Relaxed structures from a DFT study of these cases, among others:
- the reaction In* + 3 F* + 3 Hacac(g) → In vacancy + In(acac)3(g) + 3 HF(g) at a top In atom (originally bonded to 6 F) on InF3(01-12)
- the reaction In* + 3 F* → In vacancy + InF3(g) at a top In atom (originally bonded to 6 F) on InF3(01-12)
- the reaction In(acac)3* → In vacancy + In(acac)3(g) at a top In atom (originally bonded to 6 F) on InF3(01-12)
- the etch reaction InF3(s) + 3 Hacac(g) → In(acac)3(g) + 3 HF(g) of bulk InF3 (R-3c)
- the vacancy left by removing a top In atom (originally bonded to 6 F) and 3 F on InF3(01-12)
- the reaction In(acac)2* + F* + Sn(acac)2(g) → In(acac)3* + SnF(acac)(g) at a top In atom (originally bonded to 6 F) on InF3(01-12)
- the reaction In(acac)2* + F* + Hacac(g) → In(acac)3* + HF(g) at a top In atom (originally bonded to 6 F) on InF3(01-12)
- a top In atom (originally bonded to 6 F) carrying 3 acac (the surface has 3 F fewer) on InF3(01-12)

They can include metastable forms and reference structures, such as a clean host or a free molecule. Learned potentials proposed many of the starting structures, and made any amorphous part.

A slab (C15F69H21In24O6), relaxed in r2SCAN+rVV10 with the first 24 atoms held:
135
Lattice="11.4597 0 0 5.7299 10.2496 0 0 0 30" pbc="T T F"
F 4.925 1.24 6.003
F 10.655 1.24 6.003
F 7.801 6.435 6
F 13.531 6.436 6
F 10.554 8.828 6.565
F 16.284 8.828 6.565
F 7.689 9.105 6.56
F 13.419 9.105 6.56
F 5.389 3.709 6.727
F 11.118 3.709 6.727
F 2.524 3.971 6.723
F 8.254 3.971 6.723
In 0.406 0.037 7.272
In 6.136 0.037 7.272
F 1.966 1.437 7.312
F 7.696 1.437 7.312
In 3.796 2.465 7.317
In 9.526 2.465 7.317
In 6.662 5.218 7.319
In 12.392 5.218 7.319
F 4.825 6.239 7.313
F 10.555 6.239 7.314
In 9 7.645 7.278
In 14.73 7.645 7.277
F 13.258 6.756 8.448
F 4.684 0.95 8.468
F 10.535 1.051 8.505
F 7.551 6.729 8.453
F 9.571 8.401 9.14
F 15.375 8.381 9.121
F 6.755 9.521 9.113
F 12.494 9.578 9.123
F 3.738 3.298 9.221
F 9.418 3.366 9.172
F 12.384 4.316 9.181
F 6.587 4.365 9.221
F 8.722 0.915 10.461
F 14.514 5.903 10.542
F 11.58 6.832 10.545
F 5.88 6.82 10.567
F 2.918 0.902 10.737
F 5.924 1.782 10.672
F 8.731 6.034 10.673
F 11.717 1.76 10.777
In 6.956 0.031 11.089
In 9.792 2.582 11.074
In 12.649 5.131 11.1
In 15.503 7.628 11.072
In 9.806 7.732 11.113
In 6.872 10.2 11.057
In 4.089 2.577 11.161
In 6.935 5.124 11.155
F 10.748 4.376 11.383
F 13.731 8.555 11.546
F 10.836 9.481 11.527
F 16.57 9.358 11.619
F 8.005 3.43 11.674
F 2.318 3.491 11.661
F 5.131 4.266 11.708
F 7.999 8.642 11.705
F 10.102 1.721 12.91
F 13.067 6.095 12.902
F 4.433 6.759 12.914
F 7.326 0.798 12.971
F 4.213 1.787 13.109
F 7.265 5.754 13.095
F 10.09 7.173 13.065
F 11.975 3.774 13.513
F 0.98 1.133 14.137
F 14.994 9.109 14.101
F 6.39 8.62 14.202
F 11.972 8.842 14.179
F 6.259 3.43 14.31
F 9.456 4.044 14.407
F 8.998 9.626 14.488
F 3.153 3.891 14.586
In 10.82 2.483 14.73
In 12.969 5.145 14.744
In 4.679 7.533 14.802
In 7.644 0 14.865
In 4.549 2.43 15.043
In 7.62 4.883 14.973
In 10.239 8.002 14.99
F 8.993 1.558 15.323
F 8.719 6.636 15.336
F 5.891 6.037 15.524
F 11.53 6.39 15.493
F 14.431 6.487 15.468
F 5.899 0.97 15.554
In 7.201 9.965 15.582
F 12.049 3.737 16.02
O 11.388 1.115 16.466
O 2.993 1.36 16.451
O 5.294 8.729 16.506
F 13.814 9.395 16.598
O 5.018 3.549 16.754
F 7.962 4.258 16.836
O 8.311 8.687 16.837
O 11.02 8.793 16.812
H 9.417 2.796 17.457
C 10.696 1.096 17.566
H 6.717 6.722 17.62
C 16.133 8.914 17.618
C 3.154 1.421 17.736
H 14.496 7.619 17.654
C 8.452 7.902 17.847
H 11.037 3.14 18.039
C 4.953 3.167 17.958
C 10.87 8.341 17.98
H 1.465 0.088 18.135
C 10.231 2.407 18.088
H 4.56 6.84 18.077
C 15.427 7.744 18.211
C 16.098 10.168 18.231
C 4.117 2.148 18.428
C 7.265 7.214 18.424
C 9.69 7.728 18.444
H 6.768 4.098 18.486
H 12.773 9.142 18.48
C 2.201 0.693 18.645
C 5.786 3.935 18.935
H 6.603 7.947 18.896
C 12.03 8.481 18.921
H 9.844 2.317 19.102
H 5.331 4.918 19.088
H 12.48 7.494 19.068
H 9.824 0.004 19.16
H 7.562 6.475 19.164
H 2.763 0.041 19.316
H 1.669 1.424 19.257
H 15.191 7.9 19.262
H 9.736 7.163 19.365
H 4.118 1.995 19.499
H 5.857 3.432 19.898
H 11.697 8.835 19.898

A slab (C15F69H21In24O6), relaxed in r2SCAN+rVV10 with the first 24 atoms held:
135
Lattice="11.4597 0 0 5.7299 10.2496 0 0 0 30" pbc="T T F"
F 4.925 1.24 6.003
F 10.655 1.24 6.003
F 7.801 6.435 6
F 13.531 6.436 6
F 10.554 8.828 6.565
F 16.284 8.828 6.565
F 7.689 9.105 6.56
F 13.419 9.105 6.56
F 5.389 3.709 6.727
F 11.118 3.709 6.727
F 2.524 3.971 6.723
F 8.254 3.971 6.723
In 0.406 0.037 7.272
In 6.136 0.037 7.272
F 1.966 1.437 7.312
F 7.696 1.437 7.312
In 3.796 2.465 7.317
In 9.526 2.465 7.317
In 6.662 5.218 7.319
In 12.392 5.218 7.319
F 4.825 6.239 7.313
F 10.555 6.239 7.314
In 9 7.645 7.278
In 14.73 7.645 7.277
F 7.535 6.749 8.445
F 4.686 0.955 8.468
F 10.53 1.04 8.504
F 13.267 6.747 8.451
F 9.562 8.439 9.119
F 15.38 8.356 9.139
F 6.756 9.509 9.108
F 12.491 9.58 9.125
F 3.737 3.319 9.211
F 9.421 3.342 9.182
F 12.392 4.314 9.18
F 6.582 4.383 9.231
F 8.73 0.902 10.492
F 11.577 6.831 10.509
F 14.522 5.915 10.58
F 8.722 6.024 10.623
F 5.887 6.826 10.616
F 2.924 0.913 10.707
F 5.914 1.785 10.662
F 11.717 1.757 10.781
In 6.886 10.203 11.039
In 6.944 0.033 11.092
In 4.083 2.597 11.145
In 9.798 2.574 11.1
In 12.647 5.138 11.097
In 15.512 7.641 11.114
In 9.795 7.72 11.058
In 6.939 5.118 11.179
F 10.746 4.379 11.373
F 10.828 9.456 11.522
F 13.731 8.565 11.559
F 8.006 3.418 11.672
F 2.303 3.49 11.663
F 5.122 4.281 11.723
F 8.015 8.653 11.715
F 16.601 9.368 11.656
F 10.112 1.722 12.946
F 13.051 6.088 12.904
F 7.274 0.805 12.972
F 4.439 6.883 13.004
F 10.05 7.084 12.987
F 4.213 1.798 13.079
F 7.316 5.763 13.099
F 11.913 3.775 13.539
F 11.938 8.823 14.121
F 6.367 3.417 14.239
F 14.924 9.167 14.182
F 1.062 1.261 14.279
F 3.19 3.945 14.547
F 9.451 4.088 14.519
F 8.957 9.668 14.545
F 6.308 8.783 14.636
In 12.948 5.12 14.744
In 10.768 2.472 14.792
In 7.558 0.026 14.884
In 4.586 7.605 14.943
In 10.211 7.974 14.851
In 4.605 2.502 14.979
In 7.591 4.955 15.031
F 8.84 1.61 15.317
F 8.56 6.823 15.341
F 11.449 6.367 15.405
F 5.737 0.886 15.497
F 5.811 6.051 15.464
F 14.344 6.471 15.532
In 7.35 10.185 15.783
F 12.079 3.722 16.052
O 11.181 1.037 16.446
O 3.018 1.662 16.525
O 5.293 3.62 16.59
F 13.343 9.3 16.617
O 16.2 8.563 16.807
O 9.985 8.757 16.79
F 8.007 4.463 16.912
H 9.405 3.003 17.359
C 10.447 1.141 17.538
H 12.182 7.759 17.613
O 7.319 9.131 17.571
C 2.879 2.236 17.69
C 4.72 3.962 17.661
H 11.148 6.334 17.803
C 15.566 8.981 17.808
H 5.289 5.975 17.858
C 10.122 8.169 17.908
C 10.156 2.526 18.007
H 11.053 3.143 17.966
H 14.441 7.187 18.018
C 9.918 0.078 18.235
C 3.559 3.355 18.161
C 11.34 7.348 18.169
H 1.162 1.039 18.283
C 5.392 5.049 18.432
H 6.463 4.84 18.462
C 14.765 8.024 18.633
C 7.81 8.646 18.645
C 1.98 1.603 18.706
C 9.121 8.251 18.884
H 9.737 2.525 19.012
H 9.345 0.333 19.117
H 3.234 3.704 19.131
H 13.904 8.519 19.075
H 11.556 7.289 19.235
H 2.59 0.904 19.289
H 1.588 2.354 19.388
H 4.97 5.178 19.427
H 15.398 7.645 19.442
H 6.189 7.563 19.465
C 6.806 8.421 19.742
H 9.326 7.804 19.847
H 6.145 9.284 19.827
H 7.282 8.209 20.697

A slab (C15F69H21In24O6), relaxed in r2SCAN+rVV10 with the first 24 atoms held:
135
Lattice="11.4597 0 0 5.7299 10.2496 0 0 0 30" pbc="T T F"
F 4.925 1.24 6.003
F 10.655 1.24 6.003
F 7.801 6.435 6
F 13.531 6.436 6
F 10.554 8.828 6.565
F 16.284 8.828 6.565
F 7.689 9.105 6.56
F 13.419 9.105 6.56
F 5.389 3.709 6.727
F 11.118 3.709 6.727
F 2.524 3.971 6.723
F 8.254 3.971 6.723
In 0.406 0.037 7.272
In 6.136 0.037 7.272
F 1.966 1.437 7.312
F 7.696 1.437 7.312
In 3.796 2.465 7.317
In 9.526 2.465 7.317
In 6.662 5.218 7.319
In 12.392 5.218 7.319
F 4.825 6.239 7.313
F 10.555 6.239 7.314
In 9 7.645 7.278
In 14.73 7.645 7.277
F 4.641 0.901 8.444
F 10.531 1.034 8.496
F 7.58 6.705 8.467
F 13.294 6.717 8.466
F 15.356 8.397 9.127
F 6.738 9.47 9.097
F 12.501 9.504 9.075
F 3.738 3.33 9.189
F 9.478 3.337 9.211
F 12.307 4.309 9.171
F 6.585 4.408 9.237
F 9.557 8.345 9.188
F 8.746 0.919 10.466
F 5.902 1.809 10.49
F 11.54 6.792 10.524
F 14.526 5.928 10.595
F 5.873 6.868 10.616
F 2.924 0.876 10.653
F 11.644 1.685 10.845
F 8.729 6.015 10.824
In 6.928 0.083 10.966
In 6.895 10.169 11.02
In 4.063 2.585 11.122
In 12.654 5.126 11.061
In 15.484 7.681 11.09
In 9.773 2.591 11.165
In 6.893 5.146 11.2
In 9.819 7.722 11.197
F 2.186 3.369 11.485
F 10.889 9.456 11.546
F 7.943 3.418 11.628
F 5.075 4.289 11.641
F 10.838 4.292 11.628
F 13.711 8.633 11.558
F 16.595 9.377 11.675
F 8.017 8.65 11.762
F 7.218 0.915 12.836
F 4.504 1.653 12.903
F 12.989 5.992 12.896
F 4.388 7.009 13.003
F 9.976 1.807 13.063
F 10.175 7.191 13.149
F 6.996 5.651 13.206
F 3.306 3.955 13.748
F 12.005 3.552 14.108
F 14.783 9.338 14.221
F 2.231 1.308 14.377
F 8.87 3.887 14.385
F 6.501 8.703 14.476
In 7.377 0.178 14.711
In 13.293 5.047 14.732
F 12.081 8.668 14.671
In 4.032 2.282 14.846
F 5.74 3.481 14.8
F 9.197 9.36 14.77
In 4.65 7.852 14.871
In 10.362 2.589 15.004
In 7.235 4.912 15.178
In 10.277 7.665 15.216
F 11.326 0.79 15.275
F 11.583 5.974 15.386
F 8.656 6.426 15.408
F 14.386 6.711 15.361
F 5.669 0.97 15.458
F 8.6 1.487 15.655
F 5.655 6.239 15.658
In 7.411 10.075 15.83
O 2.929 3.827 16.233
O 3.399 1.212 16.648
H 13.768 8.546 16.57
F 10.972 3.383 16.719
O 16.318 8.884 16.702
O 8.29 8.516 17.032
F 7.3 4.396 17.083
O 10.956 7.829 17.214
C 3.389 3.988 17.433
C 14.038 9.188 17.411
C 15.497 9.57 17.409
H 4.342 5.84 17.535
H 13.395 10.071 17.477
H 14.055 5.953 17.664
O 1.038 0.557 17.766
C 3.758 1.575 17.828
H 6.138 7.031 17.844
C 3.458 5.369 17.977
C 8.11 7.728 18.013
H 11.73 5.363 18.082
C 10.499 7.061 18.143
C 10.162 0.36 18.242
C 3.85 2.918 18.199
H 13.817 8.596 18.304
H 10.396 9.974 18.322
C 11.45 0.902 18.39
C 9.176 7 18.563
C 6.75 7.533 18.594
C 4.065 0.496 18.806
H 9.378 0.833 18.818
H 11.642 2.942 18.81
C 11.501 6.161 18.798
H 6.282 8.495 18.803
H 12.419 6.712 19.007
H 3.124 0.022 19.096
H 3.555 5.375 19.061
H 4.243 3.146 19.178
C 11.637 2.012 19.385
H 8.939 6.3 19.351
H 6.786 6.918 19.491
H 4.56 0.883 19.694
H 11.122 5.708 19.712
H 1.144 1.907 19.878
H 10.835 2.057 20.119

A slab (C15F69H21In24O6), relaxed in r2SCAN+rVV10 with the first 24 atoms held:
135
Lattice="11.4597 0 0 5.7299 10.2496 0 0 0 30" pbc="T T F"
F 4.925 1.24 6.003
F 10.655 1.24 6.003
F 7.801 6.435 6
F 13.531 6.436 6
F 10.554 8.828 6.565
F 16.284 8.828 6.565
F 7.689 9.105 6.56
F 13.419 9.105 6.56
F 5.389 3.709 6.727
F 11.118 3.709 6.727
F 2.524 3.971 6.723
F 8.254 3.971 6.723
In 0.406 0.037 7.272
In 6.136 0.037 7.272
F 1.966 1.437 7.312
F 7.696 1.437 7.312
In 3.796 2.465 7.317
In 9.526 2.465 7.317
In 6.662 5.218 7.319
In 12.392 5.218 7.319
F 4.825 6.239 7.313
F 10.555 6.239 7.314
In 9 7.645 7.278
In 14.73 7.645 7.277
F 4.678 0.943 8.464
F 10.55 1.059 8.512
F 7.543 6.74 8.451
F 13.262 6.741 8.451
F 9.567 8.435 9.119
F 6.78 9.519 9.1
F 12.497 9.572 9.112
F 3.74 3.295 9.227
F 9.414 3.358 9.175
F 12.404 4.29 9.168
F 6.571 4.393 9.235
F 15.372 8.33 9.15
F 8.731 0.92 10.472
F 11.576 6.827 10.506
F 5.924 1.805 10.631
F 14.543 5.91 10.564
F 2.928 0.919 10.738
F 8.72 6.039 10.657
F 5.878 6.84 10.653
F 11.719 1.766 10.824
In 6.888 10.202 11.036
In 6.946 0.051 11.063
In 9.797 2.59 11.088
In 12.665 5.138 11.066
In 9.805 7.736 11.065
In 4.097 2.59 11.174
In 6.931 5.131 11.178
In 15.494 7.644 11.157
F 10.76 4.389 11.35
F 13.681 8.552 11.516
F 10.831 9.484 11.501
F 16.574 9.397 11.57
F 8.007 3.438 11.671
F 2.321 3.497 11.68
F 8.017 8.657 11.712
F 5.132 4.271 11.751
F 7.271 0.856 12.939
F 13.105 6.066 12.875
F 10.039 1.784 12.965
F 4.385 6.866 13.05
F 10.082 7.15 13.001
F 4.319 1.723 13.091
F 7.274 5.747 13.121
F 11.893 3.768 13.51
F 15.071 9.272 13.792
F 12 8.845 14.087
F 0.97 1.16 14.238
F 6.287 8.706 14.347
F 6.283 3.439 14.368
F 3.128 3.703 14.519
F 9.012 9.644 14.531
F 9.347 4.007 14.652
In 13.028 5.064 14.69
In 10.793 2.504 14.783
In 13.439 10.196 14.751
In 10.267 7.991 14.892
In 4.608 2.343 15.039
In 4.478 7.743 14.958
In 7.505 5.005 15.061
F 11.501 6.308 15.275
F 8.66 6.752 15.302
F 9.005 1.422 15.419
F 14.483 6.291 15.525
F 6.009 0.893 15.581
F 5.805 6.229 15.557
In 7.229 9.99 15.679
F 12.089 3.766 16.039
F 14.225 8.825 16.092
O 3.022 1.345 16.497
O 11.399 1.251 16.549
O 5.011 3.561 16.69
O 5.375 8.854 16.715
O 11.117 8.526 16.757
F 7.829 4.505 16.967
O 8.428 8.775 16.961
H 9.414 3.015 17.392
C 10.675 1.297 17.619
H 13.043 7.261 17.559
H 6.615 6.95 17.735
C 10.972 7.678 17.699
C 3.087 1.537 17.779
H 15.331 7.141 17.813
C 16.165 9.115 17.78
C 4.776 3.396 17.92
C 8.511 7.87 17.863
H 11.01 3.348 18.047
C 10.19 2.629 18.071
H 12.043 5.883 18.065
H 1.425 0.182 18.209
C 12.201 6.959 18.172
C 10.323 0.146 18.318
C 9.74 7.358 18.277
C 3.905 2.437 18.448
C 7.275 7.346 18.508
C 15.481 7.987 18.483
H 6.535 4.345 18.578
H 5.107 5.346 18.641
C 2.216 0.73 18.703
C 5.475 4.338 18.843
H 14.523 8.311 18.88
H 9.726 6.586 19.033
H 6.762 8.167 19.016
H 9.747 2.576 19.064
H 2.841 0.006 19.231
H 9.743 0.262 19.223
H 7.504 6.562 19.224
H 12.395 7.159 19.23
H 4.643 7.659 19.32
H 1.76 1.387 19.445
H 3.81 2.427 19.525
H 5.313 4.095 19.892

A slab (C15F69H21In24O6), relaxed in r2SCAN+rVV10 with the first 24 atoms held:
135
Lattice="11.4597 0 0 5.7299 10.2496 0 0 0 30" pbc="T T F"
F 4.925 1.24 6.003
F 10.655 1.24 6.003
F 7.801 6.435 6
F 13.531 6.436 6
F 10.554 8.828 6.565
F 16.284 8.828 6.565
F 7.689 9.105 6.56
F 13.419 9.105 6.56
F 5.389 3.709 6.727
F 11.118 3.709 6.727
F 2.524 3.971 6.723
F 8.254 3.971 6.723
In 0.406 0.037 7.272
In 6.136 0.037 7.272
F 1.966 1.437 7.312
F 7.696 1.437 7.312
In 3.796 2.465 7.317
In 9.526 2.465 7.317
In 6.662 5.218 7.319
In 12.392 5.218 7.319
F 4.825 6.239 7.313
F 10.555 6.239 7.314
In 9 7.645 7.278
In 14.73 7.645 7.277
F 4.739 1.029 8.496
F 10.444 0.995 8.47
F 7.592 6.683 8.48
F 13.29 6.718 8.468
F 9.513 3.473 9.12
F 9.654 8.316 9.142
F 15.343 8.371 9.117
F 6.738 9.523 9.104
F 12.506 9.605 9.132
F 3.796 3.44 9.155
F 12.343 4.332 9.207
F 6.547 4.389 9.26
F 2.951 0.856 10.406
F 8.707 0.936 10.402
F 11.735 1.79 10.526
F 6.06 1.861 10.595
F 14.531 5.883 10.644
F 5.802 6.702 10.594
F 11.635 6.752 10.693
F 8.838 5.991 10.781
In 4.128 2.452 10.935
In 9.867 2.575 10.951
In 1.191 0.003 11.07
In 6.994 0.071 11.126
In 15.495 7.658 11.067
In 12.707 5.035 11.154
In 6.987 5.123 11.187
In 9.866 7.749 11.168
F 16.546 9.388 11.447
F 10.832 9.583 11.39
F 8.074 3.427 11.515
F 2.384 3.335 11.571
F 8.008 8.586 11.587
F 13.732 8.585 11.626
F 10.912 4.182 11.719
F 5.185 4.088 11.989
F 9.933 1.612 12.753
F 4.419 1.703 12.85
F 1.223 0.819 12.969
F 7.158 5.967 13.045
F 4.198 6.894 12.992
F 7.173 0.714 13.109
F 13.081 5.417 13.139
F 10.373 7.515 13.126
F 7.084 3.56 13.925
In 5.06 3.195 14.119
F 16.522 9.377 14.152
In 11.142 1.183 14.356
F 11.655 3.169 14.582
F 3.083 3.456 14.56
F 8.303 8.334 14.746
F 13.917 8.798 14.797
F 9.366 5.799 14.859
In 15.602 7.662 14.907
F 11.33 9.417 15.02
In 12.963 4.762 15.131
In 7.394 5.371 15.092
F 6.174 7.208 15.055
In 7.294 0.409 15.188
F 12.03 6.608 15.201
F 9.287 1.168 15.314
In 10.248 7.683 15.261
F 5.386 4.8 15.391
F 5.747 1.819 15.47
F 14.59 6.066 15.639
F 0.939 0.458 15.824
O 8.151 3.848 16.378
In 7.138 8.745 16.437
O 4.902 8.413 16.846
O 9.261 9.13 16.857
F 12.761 4.217 17.019
O 7.451 6.601 17.072
H 13.732 8.158 17.127
F 7.392 0.266 17.169
O 10.414 6.743 17.224
H 4.91 1.216 17.582
H 10.266 2.754 17.56
C 8.472 3.841 17.596
H 8.825 1.747 17.762
C 15.651 8.708 17.898
C 9.948 9.521 17.891
H 3.193 1.137 17.992
C 14.336 8.027 18.025
C 9.295 2.687 18.063
H 14.516 6.953 18.141
C 4.172 0.721 18.223
C 7.663 6.115 18.268
C 10.86 7.265 18.285
O 6.935 9.777 18.304
C 8.117 4.843 18.53
C 10.733 8.634 18.61
H 12.217 5.68 18.682
H 13.772 8.41 18.87
C 16.099 9.572 18.886
C 5.929 10.119 18.994
H 9.453 2.709 19.141
C 11.524 6.317 19.237
H 4.444 0.912 19.26
C 7.417 7.034 19.419
H 6.393 7.414 19.381
H 8.088 7.894 19.363
H 12.168 1.852 19.501
H 11.268 9.012 19.471
H 8.308 4.616 19.57
H 10.751 5.652 19.637
H 15.378 9.852 19.64
C 11.932 0.921 20.026
H 12.017 6.824 20.065
H 7.572 6.526 20.368
H 1.357 0.648 20.603
H 11.087 1.089 20.689

A slab (C15F69H21In24O6), relaxed in r2SCAN+rVV10 with the first 24 atoms held:
135
Lattice="11.4597 0 0 5.7299 10.2496 0 0 0 30" pbc="T T F"
F 4.925 1.24 6.003
F 10.655 1.24 6.003
F 7.801 6.435 6
F 13.531 6.436 6
F 10.554 8.828 6.565
F 16.284 8.828 6.565
F 7.689 9.105 6.56
F 13.419 9.105 6.56
F 5.389 3.709 6.727
F 11.118 3.709 6.727
F 2.524 3.971 6.723
F 8.254 3.971 6.723
In 0.406 0.037 7.272
In 6.136 0.037 7.272
F 1.966 1.437 7.312
F 7.696 1.437 7.312
In 3.796 2.465 7.317
In 9.526 2.465 7.317
In 6.662 5.218 7.319
In 12.392 5.218 7.319
F 4.825 6.239 7.313
F 10.555 6.239 7.314
In 9 7.645 7.278
In 14.73 7.645 7.277
F 4.69 0.971 8.47
F 10.449 0.994 8.47
F 7.578 6.704 8.472
F 13.312 6.691 8.479
F 9.517 3.454 9.131
F 9.645 8.337 9.137
F 15.387 8.325 9.135
F 6.744 9.534 9.113
F 12.497 9.55 9.085
F 3.797 3.389 9.188
F 12.367 4.288 9.185
F 6.547 4.43 9.284
F 8.735 0.912 10.404
F 2.985 0.848 10.507
F 6.014 1.837 10.513
F 11.723 1.762 10.56
F 11.588 6.697 10.609
F 14.59 5.847 10.664
F 8.839 5.965 10.74
F 5.817 6.726 10.665
In 6.977 0.055 11.026
In 4.132 2.478 11.019
In 9.86 2.569 10.973
In 12.727 5.039 11.103
In 9.859 7.721 11.138
In 15.486 7.662 11.13
In 6.928 10.232 11.079
In 6.997 5.142 11.234
F 13.603 8.475 11.368
F 10.854 9.526 11.44
F 8.061 3.413 11.513
F 2.366 3.331 11.606
F 8.015 8.569 11.595
F 16.565 9.38 11.563
F 10.938 4.169 11.701
F 5.262 4.053 12.065
F 9.962 1.6 12.795
F 7.148 0.941 12.9
F 4.495 1.689 12.927
F 1.266 0.798 12.993
F 13.13 5.519 13.057
F 7.267 5.992 13.091
F 4.276 6.985 13.066
F 10.295 7.371 13.1
F 14.503 9.204 13.668
F 7.238 3.652 13.989
In 5.272 3.107 14.208
In 11.228 1.285 14.372
F 11.701 3.281 14.431
F 3.258 3.522 14.448
F 11.533 9.329 14.617
F 5.518 9.388 14.589
F 8.211 8.081 14.696
In 7.538 0.199 14.808
In 13.08 4.792 15.016
In 15.494 7.88 14.968
In 7.426 5.474 15.183
F 9.465 5.821 15.17
F 12.013 6.561 15.156
F 6.001 7.022 15.175
In 10.287 7.756 15.189
F 9.345 1.161 15.335
F 6.165 1.633 15.425
F 14.654 6.12 15.501
F 5.525 4.542 15.658
F 1.034 0.804 15.909
H 3.288 1.854 16.092
F 13.952 8.97 16.121
In 7.065 8.927 16.25
O 9.195 9.519 16.375
O 8.111 3.969 16.556
F 12.914 4.136 16.871
O 4.995 8.377 16.948
C 4.122 0.157 17.061
C 3.604 1.551 17.091
O 7.701 6.859 17.108
O 11.012 7.73 17.248
H 9.334 2.017 17.513
H 4.343 2.246 17.485
H 10.741 3.102 17.471
C 8.891 4.112 17.537
H 2.695 1.601 17.695
H 14.353 6.925 17.694
H 4.312 5.925 17.814
C 10.983 10.049 17.775
C 9.747 2.94 17.912
C 11.413 8.716 17.93
C 8.456 6.526 18.119
C 4.713 7.962 18.141
O 6.941 9.853 18.217
H 5.756 0.567 18.349
C 9.031 5.284 18.309
C 3.81 6.787 18.266
H 13.372 8.827 18.741
H 8.855 8.54 18.769
H 9.885 2.873 18.991
C 12.396 8.425 19.028
H 9.698 5.206 19.156
H 12.484 7.351 19.172
C 8.69 7.549 19.187
C 6.258 9.551 19.237
H 15.033 6.567 19.305
C 5.246 8.576 19.268
H 9.539 7.269 19.807
H 7.8 7.596 19.82
H 12.098 8.916 19.956
H 4.868 8.267 20.233
H 0.748 1.1 20.326
C 0.898 0.032 20.494
H 7.692 10.14 20.694
H 6.041 9.964 21.354

A slab (C15F69H21In24O6), relaxed in r2SCAN+rVV10 with the first 24 atoms held:
135
Lattice="11.4597 0 0 5.7299 10.2496 0 0 0 30" pbc="T T F"
F 4.925 1.24 6.003
F 10.655 1.24 6.003
F 7.801 6.435 6
F 13.531 6.436 6
F 10.554 8.828 6.565
F 16.284 8.828 6.565
F 7.689 9.105 6.56
F 13.419 9.105 6.56
F 5.389 3.709 6.727
F 11.118 3.709 6.727
F 2.524 3.971 6.723
F 8.254 3.971 6.723
In 0.406 0.037 7.272
In 6.136 0.037 7.272
F 1.966 1.437 7.312
F 7.696 1.437 7.312
In 3.796 2.465 7.317
In 9.526 2.465 7.317
In 6.662 5.218 7.319
In 12.392 5.218 7.319
F 4.825 6.239 7.313
F 10.555 6.239 7.314
In 9 7.645 7.278
In 14.73 7.645 7.277
F 4.739 1.029 8.496
F 10.444 0.995 8.471
F 7.592 6.683 8.48
F 13.291 6.719 8.468
F 9.514 3.473 9.12
F 9.655 8.317 9.142
F 15.344 8.372 9.116
F 6.739 9.524 9.104
F 12.507 9.606 9.133
F 3.796 3.439 9.155
F 12.343 4.332 9.207
F 6.548 4.39 9.26
F 2.953 0.855 10.407
F 8.708 0.936 10.402
F 11.738 1.79 10.526
F 6.06 1.862 10.595
F 14.532 5.883 10.643
F 5.804 6.701 10.595
F 11.635 6.751 10.691
F 8.837 5.991 10.783
In 4.128 2.452 10.936
In 9.869 2.574 10.951
In 1.192 0.002 11.07
In 6.994 0.072 11.126
In 15.496 7.658 11.065
In 12.708 5.035 11.153
In 6.987 5.121 11.188
In 9.866 7.749 11.167
F 16.547 9.387 11.449
F 10.833 9.583 11.389
F 8.076 3.426 11.515
F 2.385 3.336 11.572
F 8.009 8.586 11.588
F 13.733 8.585 11.624
F 10.913 4.182 11.718
F 5.186 4.088 11.992
F 9.939 1.609 12.751
F 4.418 1.703 12.851
F 1.228 0.818 12.97
F 7.158 5.964 13.048
F 4.199 6.893 12.99
F 7.172 0.714 13.11
F 13.08 5.418 13.14
F 10.378 7.517 13.124
F 7.084 3.555 13.924
In 5.06 3.193 14.121
F 16.535 9.373 14.155
In 11.147 1.182 14.356
F 11.659 3.168 14.582
F 3.083 3.456 14.564
F 8.3 8.322 14.741
F 13.919 8.8 14.787
F 9.372 5.795 14.854
In 15.602 7.663 14.904
F 11.334 9.414 15.027
In 12.964 4.763 15.131
In 7.4 5.365 15.092
F 6.171 7.199 15.059
In 7.296 0.411 15.189
F 12.033 6.611 15.203
F 9.292 1.163 15.311
In 10.248 7.681 15.257
F 5.394 4.79 15.4
F 5.747 1.815 15.47
F 14.594 6.065 15.637
F 0.942 0.457 15.828
O 8.176 3.84 16.368
In 7.134 8.739 16.432
O 4.897 8.415 16.841
O 9.256 9.134 16.846
F 12.754 4.222 17.019
O 7.453 6.59 17.07
H 13.742 8.128 17.1
F 7.404 0.28 17.17
O 10.412 6.749 17.223
H 4.937 1.215 17.608
H 10.306 2.774 17.553
C 8.495 3.834 17.586
H 8.877 1.745 17.745
H 3.199 1.158 17.929
C 15.646 8.712 17.893
C 9.937 9.528 17.88
C 14.327 8.038 18.016
C 9.333 2.689 18.051
C 4.16 0.73 18.209
H 14.505 6.969 18.181
C 7.664 6.099 18.263
C 10.851 7.275 18.285
O 6.937 9.757 18.306
C 8.126 4.829 18.523
C 10.719 8.645 18.607
H 12.194 5.679 18.689
H 13.745 8.454 18.832
C 16.099 9.565 18.887
C 5.934 10.1 19
H 9.487 2.71 19.129
C 11.514 6.331 19.243
H 4.38 0.919 19.259
C 7.407 7.011 19.418
H 6.381 7.385 19.375
H 8.073 7.875 19.37
H 12.179 1.824 19.531
H 11.248 9.025 19.47
H 8.313 4.598 19.562
H 15.379 9.845 19.642
H 10.738 5.683 19.662
C 11.946 0.887 20.045
H 12.022 6.844 20.058
H 7.559 6.499 20.365
H 1.376 0.605 20.611
H 11.106 1.047 20.717
